Relaxed structures: Fm-3m LiI(100) on F-43m InP(100)

2 cells of LiI(100) on 2 of InP(100), with [010] along [001]; the film is strained by −1.4% and −1.4% in the plane and +1.2% along its normal. The learned potential PET-MAD placed the film on the substrate, for up to three pairs of terminations. DFT then relaxed up to 6 Å on each side of the interface, with the rest of the substrate held and the rest of the film rigid, and the same atoms of each slab alone.

The interface (14 I, 16 In, 14 Li and 16 P atoms), relaxed in r2SCAN+rVV10:
60
Lattice="4.162 4.162 0 -4.162 4.162 0 0 0 56" pbc="T T F"
In -0.001 0.005 7.105
P 0.001 2.387 7.312
P 0.001 5.946 7.31
In -2.08 6.242 8.865
In 2.078 6.242 8.866
P -2.088 4.161 10.353
P 2.088 4.16 10.354
In 0 0 11.817
In 0 4.162 11.817
P 0 2.081 13.288
P 0 6.243 13.288
In -2.081 2.081 14.76
In 2.081 2.081 14.76
P -2.081 4.162 16.231
P 2.081 4.162 16.231
In 0 0 17.703
In 0 4.162 17.703
P 0 2.081 19.174
P 0 6.243 19.174
In -2.081 2.081 20.646
In 2.081 2.081 20.646
P -2.081 4.162 22.117
P 2.081 4.162 22.117
In 0 0 23.589
In 0 4.162 23.589
P 0 2.091 25.058
P 0 6.233 25.058
In -2.082 2.083 26.536
In 2.081 2.082 26.536
P -2.377 4.164 28.054
P 2.378 4.164 28.053
In 0.001 4.162 28.49
Li -2.367 4.166 30.676
Li 2.37 4.166 30.674
I 0 2.164 30.957
I 0 6.166 30.956
Li -0.002 2.135 33.943
I -2.116 4.162 33.902
I 2.114 4.163 33.903
Li -0.004 6.19 33.942
I -0.001 2.083 36.912
Li -2.082 4.164 36.912
Li 2.08 4.164 36.912
I -0.001 6.245 36.912
Li -0.001 2.083 39.933
I -2.082 4.164 39.933
I 2.08 4.164 39.933
Li -0.001 6.245 39.933
I -0.001 2.083 42.953
Li -2.082 4.164 42.953
Li 2.08 4.164 42.953
I -0.001 6.245 42.953
I -2.076 4.163 45.895
I 2.086 4.163 45.895
Li 0.012 2.089 46.037
Li 0.012 6.251 46.037
Li -2.079 4.164 48.698
Li 2.083 4.164 48.698
I 0.001 2.078 48.984
I 0.001 6.24 48.984

The strained slab of Fm-3m LiI(100) alone (14 I and 14 Li atoms), relaxed in r2SCAN+rVV10:
28
Lattice="4.162 4.162 0 -4.162 4.162 0 0 0 32" pbc="T T F"
I 0.004 6.241 6.947
I 0.002 2.078 6.951
Li -2.087 4.141 7.236
Li 2.068 4.159 7.236
Li -0.003 2.084 9.895
Li -0.008 6.258 9.88
I -2.08 4.164 10.04
I 2.084 4.164 10.041
I -0.003 2.083 12.981
Li -2.084 4.165 12.981
Li 2.078 4.165 12.981
I -0.003 6.245 12.981
Li -0.003 2.083 16.001
I -2.084 4.165 16.001
I 2.078 4.165 16.001
Li -0.003 6.245 16.001
I -0.003 2.083 19.022
Li -2.084 4.165 19.022
Li 2.078 4.165 19.022
I -0.003 6.245 19.022
I -2.077 4.163 21.963
I 2.085 4.163 21.963
Li 0.011 2.09 22.105
Li 0.011 6.252 22.105
Li -2.081 4.164 24.766
Li 2.081 4.164 24.766
I 0 2.079 25.053
I 0 6.241 25.053

The interface (14 I, 16 In, 14 Li and 16 P atoms), relaxed in r2SCAN+rVV10:
60
Lattice="4.162 4.162 0 -4.162 4.162 0 0 0 57.6" pbc="T T F"
P 0.004 6.188 6.971
In -1.606 6.25 8.793
In 1.603 6.253 8.803
P -2.086 4.17 10.204
P 2.081 4.167 10.201
In -0.003 0.025 11.7
In -0.002 4.137 11.695
P 0 2.081 13.164
P 0 6.243 13.164
In -2.081 2.081 14.636
In 2.081 2.081 14.636
P -2.081 4.162 16.107
P 2.081 4.162 16.107
In 0 0 17.579
In 0 4.162 17.579
P 0 2.081 19.05
P 0 6.243 19.05
In -2.081 2.081 20.522
In 2.081 2.081 20.522
P -2.081 4.162 21.993
P 2.081 4.162 21.993
In 0 0 23.465
In 0 4.162 23.465
P 0 2.081 24.936
P 0 6.243 24.936
In 2.113 2.14 26.351
In 2.018 6.234 26.495
P 2.371 4.122 27.891
P -1.947 4.299 28.01
In 0.248 3.349 28.965
In -0.09 6.843 29.52
P -3.091 5.149 29.676
I -0.587 3.298 32.141
Li -2.613 5.317 32.199
Li 1.414 5.437 32.713
I -0.705 7.493 32.758
I -2.734 5.372 35.602
I 1.424 5.397 35.598
Li -0.634 3.298 35.719
Li -0.67 7.463 35.655
I -0.651 3.302 38.627
Li -2.732 5.383 38.627
Li 1.43 5.383 38.627
I -0.651 7.464 38.627
Li -0.651 3.302 41.648
I -2.732 5.383 41.648
I 1.43 5.383 41.648
Li -0.651 7.464 41.648
I -0.651 3.302 44.668
Li -2.732 5.383 44.668
Li 1.43 5.383 44.668
I -0.651 7.464 44.668
I -2.725 5.381 47.61
I 1.437 5.381 47.61
Li -0.637 3.308 47.752
Li -0.637 7.47 47.752
Li -2.729 5.382 50.413
Li 1.433 5.382 50.413
I -0.648 3.297 50.699
I -0.648 7.459 50.699
